Relaxed surfaces of Ga2MoO6 (P42/mnm)

Miller indices refer to the conventional cell with roughly a = 4.6 Å, c = 8.9 Å. A slab's termination, or an adsorbate's site, needn't be the most stable one. Unless it was free, the lattice is the bulk crystal's, which may come from another functional.

A (110) slab (24 Ga, 12 Mo and 72 O atoms), relaxed in r2SCAN+rVV10 with the first 36 atoms held:
108
Lattice="6.4578 0 0 0 8.8424 0 0 0 34.5812" pbc="T T F"
O 3.229 0 14.375
O 3.229 2.998 14.409
O 3.229 5.844 14.409
Mo 0 0 15.676
O 1.267 1.423 15.676
Ga 3.229 1.448 15.676
O 5.19 1.423 15.676
Ga 0 2.973 15.676
O 1.301 4.421 15.676
Mo 3.229 4.421 15.676
O 5.157 4.421 15.676
Ga 0 5.87 15.676
O 1.267 7.42 15.676
Ga 3.229 7.394 15.676
O 5.19 7.42 15.676
O 3.229 2.998 16.943
O 3.229 5.844 16.943
O 3.229 0 16.977
O 0 0 17.604
O 0 2.998 17.638
O 0 5.844 17.638
Mo 3.229 0 18.905
Ga 0 1.448 18.905
O 1.962 1.423 18.905
O 4.496 1.423 18.905
Ga 3.229 2.973 18.905
Mo 0 4.421 18.905
O 1.928 4.421 18.905
O 4.53 4.421 18.905
Ga 3.229 5.87 18.905
Ga 0 7.394 18.905
O 1.962 7.42 18.905
O 4.496 7.42 18.905
O 0 0 20.206
O 0 2.998 20.172
O 0 5.844 20.172
O 0 0 7.144
O 3.229 2.946 7.978
O 3.229 5.897 7.978
Mo 0 0 8.822
Mo 3.229 4.421 8.94
O 1.239 4.421 9.018
O 5.219 4.421 9.018
O 1.283 1.459 9.074
O 5.174 1.459 9.074
O 1.283 7.384 9.074
O 5.174 7.384 9.074
Ga 0 2.965 9.368
Ga 0 5.878 9.368
Ga 3.229 1.591 9.452
Ga 3.229 7.251 9.452
O 3.229 0 10.401
O 3.229 3.087 10.525
O 3.229 5.755 10.525
O 0 0 11.061
O 0 3.016 11.216
O 0 5.827 11.216
Ga 0 1.387 12.303
Ga 0 7.456 12.303
O 1.975 1.41 12.418
O 4.483 1.41 12.418
Ga 3.229 2.993 12.42
Ga 3.229 5.85 12.42
O 1.975 7.432 12.418
O 4.483 7.432 12.418
Mo 3.229 0 12.496
O 1.909 4.421 12.533
O 4.549 4.421 12.533
Mo 0 4.421 12.598
O 0 2.947 13.713
O 0 5.895 13.713
O 0 0 13.752
O 3.229 0 20.829
O 3.229 2.947 20.868
O 3.229 5.895 20.868
O 1.32 4.421 22.048
Mo 3.229 4.421 21.983
O 5.138 4.421 22.048
Mo 0 0 22.085
O 1.254 1.41 22.163
O 5.204 1.41 22.163
Ga 0 2.993 22.161
Ga 0 5.85 22.161
O 1.254 7.432 22.163
O 5.204 7.432 22.163
Ga 3.229 1.387 22.278
Ga 3.229 7.456 22.278
O 3.229 3.016 23.365
O 3.229 5.827 23.365
O 3.229 0 23.52
O 0 3.087 24.057
O 0 5.755 24.057
O 0 0 24.18
Ga 0 1.591 25.129
Ga 0 7.251 25.129
Ga 3.229 2.965 25.213
Ga 3.229 5.878 25.213
O 1.946 1.459 25.507
O 4.512 1.459 25.507
O 1.946 7.384 25.507
O 4.512 7.384 25.507
Mo 0 4.421 25.641
O 1.99 4.421 25.564
O 4.468 4.421 25.564
Mo 3.229 0 25.759
O 0 2.946 26.603
O 0 5.897 26.603
O 3.229 0 27.437
